Relaxed structures: Fm-3m NaF(100) on Fm-3m NaBr(100)

8 cells of NaF(100) on 5 of NaBr(100), with [010] along [01-3]; the film is strained by +2.4% and +2.4% in the plane and −0.6% along its normal. The learned potential PET-MAD placed the film on the substrate, for up to three pairs of terminations. DFT then relaxed up to 6 Å on each side of the interface, with the rest of the substrate held and the rest of the film rigid, and the same atoms of each slab alone.

The interface (35 Br, 64 F and 99 Na atoms), relaxed in r2SCAN+rVV10:
198
Lattice="4.165 8.3299 0 -8.3299 4.165 0 0 0 50.4" pbc="T T F"
Br -2.081 2.077 6.944
Br -6.246 6.242 6.944
Br -2.081 6.242 6.944
Br 2.084 6.242 6.944
Br -2.081 10.407 6.944
Na -4.162 4.162 7.073
Na 0.003 4.162 7.073
Na -4.162 8.327 7.073
Na 0.003 8.327 7.073
Na -4.162 12.492 7.073
Na -2.074 2.085 9.935
Na -6.239 6.25 9.935
Na -2.074 6.25 9.935
Na 2.091 6.25 9.935
Na -2.074 10.415 9.935
Br -4.165 4.162 9.972
Br 0 4.162 9.972
Br -4.165 8.327 9.972
Br 0 8.327 9.972
Br -4.165 12.492 9.972
Na 0 0 12.905
Br -2.083 2.083 12.905
Na -4.165 4.165 12.905
Na 0 4.165 12.905
Br -6.247 6.247 12.905
Br -2.083 6.247 12.905
Br 2.083 6.247 12.905
Na -4.165 8.33 12.905
Na 0 8.33 12.905
Br -2.083 10.412 12.905
Br 0 0 15.85
Na -2.083 2.083 15.85
Br -4.165 4.165 15.85
Br 0 4.165 15.85
Na -6.247 6.247 15.85
Na -2.083 6.247 15.85
Na 2.083 6.247 15.85
Br -4.165 8.33 15.85
Br 0 8.33 15.85
Na -2.083 10.412 15.85
Na 0 0 18.795
Br -2.083 2.083 18.795
Na -4.165 4.165 18.795
Na 0 4.165 18.795
Br -6.247 6.247 18.795
Br -2.083 6.247 18.795
Br 2.083 6.247 18.795
Na -4.165 8.33 18.795
Na 0 8.33 18.795
Br -2.083 10.412 18.795
Na -2.102 2.074 21.741
Br -0.001 4.165 21.654
Na -6.241 6.223 21.74
Na -2.094 6.264 21.739
Na 2.106 6.254 21.737
Na -2.084 10.417 21.685
Br -0.011 0.008 21.786
Br -4.155 4.172 21.785
Br -4.173 8.319 21.775
Br 0.008 8.318 21.768
Na -0.009 4.157 24.419
Br -2.075 10.404 24.562
Br -2.097 2.134 24.714
Br -6.309 6.239 24.705
Br 2.094 6.182 24.703
Br -2.026 6.262 24.711
Na 0.029 8.447 24.743
Na -4.303 4.187 24.817
Na -4.039 8.313 24.775
Na -4.176 12.355 24.826
F -5.024 4.173 27.346
F -4.118 11.647 27.339
F -3.244 8.389 27.376
F -0.004 9.267 27.397
Na -2.053 10.442 27.413
Na -7.169 5.368 27.545
Na -5.298 9.501 27.549
Na -2.973 3.068 27.556
Na -4.13 6.281 27.555
Na -1.106 7.211 27.558
Na 2.102 8.377 27.555
F -0.916 2.112 27.713
Na 0.034 4.21 27.736
F -2.065 5.15 27.721
F 0.978 6.309 27.717
F -6.198 7.42 27.71
F -2.059 10.455 29.722
F -3.112 3.102 29.837
Na -5.139 4.186 29.764
F -7.197 5.227 29.829
F -4.137 6.283 29.834
F -1.076 7.343 29.84
Na -3.135 8.385 29.766
F 2.114 8.371 29.836
Na 0.009 9.373 29.769
F -5.162 9.474 29.833
Na -4.122 11.532 29.763
Na -0.985 2.108 29.897
F 0.032 4.204 29.95
Na -2.069 5.217 29.901
Na 1.043 6.305 29.9
Na -6.201 7.354 29.895
F -1.005 2.112 32.136
Na -3.104 3.143 32.105
F -5.169 4.194 32.089
Na -7.239 5.237 32.102
F -2.064 5.239 32.138
Na -4.136 6.286 32.105
F 1.064 6.299 32.137
F -6.208 7.335 32.135
Na -1.034 7.337 32.106
F -3.105 8.381 32.089
Na 2.111 8.37 32.105
Na -5.169 9.432 32.103
F 0.017 9.402 32.09
Na -2.055 10.452 32.061
F -4.126 11.503 32.088
Na 0.03 4.205 32.153
Na -1.013 2.122 34.383
F -3.095 3.164 34.383
Na -5.178 4.205 34.383
F 0.028 4.205 34.383
F -7.26 5.246 34.383
Na -2.054 5.246 34.383
F -4.137 6.287 34.383
Na 1.07 6.287 34.383
Na -6.219 7.329 34.383
F -1.013 7.329 34.383
Na -3.095 8.37 34.383
F 2.111 8.37 34.383
F -5.178 9.411 34.383
Na 0.028 9.411 34.383
F -2.054 10.452 34.383
Na -4.137 11.493 34.383
F -1.013 2.122 36.642
Na -3.095 3.164 36.642
F -5.178 4.205 36.642
Na 0.028 4.205 36.642
Na -7.26 5.246 36.642
F -2.054 5.246 36.642
Na -4.137 6.287 36.642
F 1.07 6.287 36.642
F -6.219 7.329 36.642
Na -1.013 7.329 36.642
F -3.095 8.37 36.642
Na 2.111 8.37 36.642
Na -5.178 9.411 36.642
F 0.028 9.411 36.642
Na -2.054 10.452 36.642
F -4.137 11.493 36.642
Na -1.013 2.122 38.9
F -3.095 3.164 38.9
Na -5.178 4.205 38.9
F 0.028 4.205 38.9
F -7.26 5.246 38.9
Na -2.054 5.246 38.9
F -4.137 6.287 38.9
Na 1.07 6.287 38.9
Na -6.219 7.329 38.9
F -1.013 7.329 38.9
Na -3.095 8.37 38.9
F 2.111 8.37 38.9
F -5.178 9.411 38.9
Na 0.028 9.411 38.9
F -2.054 10.452 38.9
Na -4.137 11.493 38.9
F -1.007 2.127 41.172
Na -3.089 3.167 41.175
F -5.172 4.209 41.172
Na 0.035 4.209 41.175
Na -7.254 5.25 41.175
F -2.048 5.25 41.172
Na -4.13 6.291 41.175
F 1.076 6.291 41.172
F -6.213 7.333 41.172
Na -1.006 7.332 41.175
F -3.089 8.374 41.172
Na 2.117 8.373 41.175
Na -5.171 9.415 41.175
F 0.034 9.415 41.172
Na -2.048 10.456 41.175
F -4.131 11.498 41.172
Na -1.012 2.121 43.433
Na -5.177 4.204 43.433
Na -2.053 5.245 43.433
Na 1.07 6.286 43.433
Na -6.218 7.327 43.433
Na -3.095 8.369 43.433
Na 0.029 9.41 43.433
Na -4.136 11.492 43.433
F -3.094 3.164 43.465
F 0.03 4.205 43.465
F -7.259 5.246 43.465
F -4.135 6.287 43.465
F -1.012 7.329 43.465
F 2.112 8.37 43.465
F -5.176 9.411 43.465
F -2.053 10.452 43.465

The strained slab of Fm-3m NaF(100) alone (64 F and 64 Na atoms), relaxed in r2SCAN+rVV10:
128
Lattice="4.165 8.3299 0 -8.3299 4.165 0 0 0 30.24" pbc="T T F"
F -1.007 2.123 7.161
Na -3.089 3.164 7.191
F -5.171 4.207 7.16
Na 0.034 4.205 7.193
Na -7.254 5.247 7.193
F -2.047 5.247 7.162
Na -4.129 6.287 7.193
F 1.076 6.288 7.161
F -6.212 7.329 7.159
Na -1.008 7.329 7.195
F -3.089 8.372 7.16
Na 2.115 8.37 7.194
Na -5.172 9.412 7.192
F 0.035 9.412 7.16
Na -2.049 10.453 7.19
F -4.13 11.496 7.161
Na -1.008 2.122 9.452
F -3.089 3.167 9.456
Na -5.174 4.207 9.451
F 0.036 4.207 9.456
F -7.256 5.249 9.456
Na -2.047 5.245 9.455
F -4.133 6.29 9.457
Na 1.074 6.287 9.452
Na -6.214 7.328 9.453
F -1.008 7.331 9.456
Na -3.092 8.372 9.452
F 2.115 8.371 9.456
F -5.172 9.414 9.456
Na 0.032 9.413 9.452
F -2.049 10.455 9.455
Na -4.133 11.494 9.451
F -1.01 2.125 11.727
Na -3.093 3.164 11.728
F -5.174 4.209 11.727
Na 0.03 4.208 11.728
Na -7.259 5.249 11.728
F -2.05 5.249 11.726
Na -4.135 6.289 11.728
F 1.072 6.292 11.728
F -6.215 7.334 11.727
Na -1.012 7.332 11.727
F -3.092 8.374 11.727
Na 2.114 8.371 11.727
Na -5.177 9.414 11.729
F 0.032 9.416 11.726
Na -2.052 10.456 11.728
F -4.133 11.497 11.727
Na -1.011 2.127 13.999
F -3.093 3.168 13.999
Na -5.176 4.209 13.999
F 0.03 4.209 13.999
F -7.258 5.25 13.999
Na -2.052 5.25 13.999
F -4.135 6.291 13.999
Na 1.072 6.291 13.999
Na -6.217 7.333 13.999
F -1.011 7.333 13.999
Na -3.093 8.374 13.999
F 2.113 8.374 13.999
F -5.176 9.415 13.999
Na 0.03 9.415 13.999
F -2.052 10.456 13.999
Na -4.135 11.498 13.999
F -1.011 2.127 16.257
Na -3.093 3.168 16.257
F -5.176 4.209 16.257
Na 0.03 4.209 16.257
Na -7.258 5.25 16.257
F -2.052 5.25 16.257
Na -4.135 6.291 16.257
F 1.072 6.291 16.257
F -6.217 7.333 16.257
Na -1.011 7.333 16.257
F -3.093 8.374 16.257
Na 2.113 8.374 16.257
Na -5.176 9.415 16.257
F 0.03 9.415 16.257
Na -2.052 10.456 16.257
F -4.135 11.498 16.257
Na -1.011 2.127 18.516
F -3.093 3.168 18.516
Na -5.176 4.209 18.516
F 0.03 4.209 18.516
F -7.258 5.25 18.516
Na -2.052 5.25 18.516
F -4.135 6.291 18.516
Na 1.072 6.291 18.516
Na -6.217 7.333 18.516
F -1.011 7.333 18.516
Na -3.093 8.374 18.516
F 2.113 8.374 18.516
F -5.176 9.415 18.516
Na 0.03 9.415 18.516
F -2.052 10.456 18.516
Na -4.135 11.498 18.516
F -1.005 2.131 20.788
Na -3.087 3.171 20.791
F -5.17 4.213 20.788
Na 0.037 4.213 20.791
Na -7.252 5.254 20.791
F -2.046 5.254 20.788
Na -4.128 6.295 20.791
F 1.078 6.296 20.788
F -6.211 7.337 20.788
Na -1.004 7.337 20.791
F -3.087 8.378 20.788
Na 2.119 8.378 20.791
Na -5.169 9.419 20.791
F 0.036 9.419 20.788
Na -2.046 10.46 20.791
F -4.129 11.502 20.788
Na -1.01 2.125 23.049
Na -5.175 4.208 23.049
Na -2.051 5.249 23.049
Na 1.072 6.29 23.049
Na -6.216 7.332 23.049
Na -3.093 8.373 23.049
Na 0.031 9.414 23.049
Na -4.134 11.496 23.049
F -3.092 3.168 23.081
F 0.032 4.209 23.081
F -7.257 5.25 23.081
F -4.133 6.292 23.081
F -1.009 7.333 23.081
F 2.114 8.374 23.081
F -5.174 9.415 23.081
F -2.051 10.457 23.081
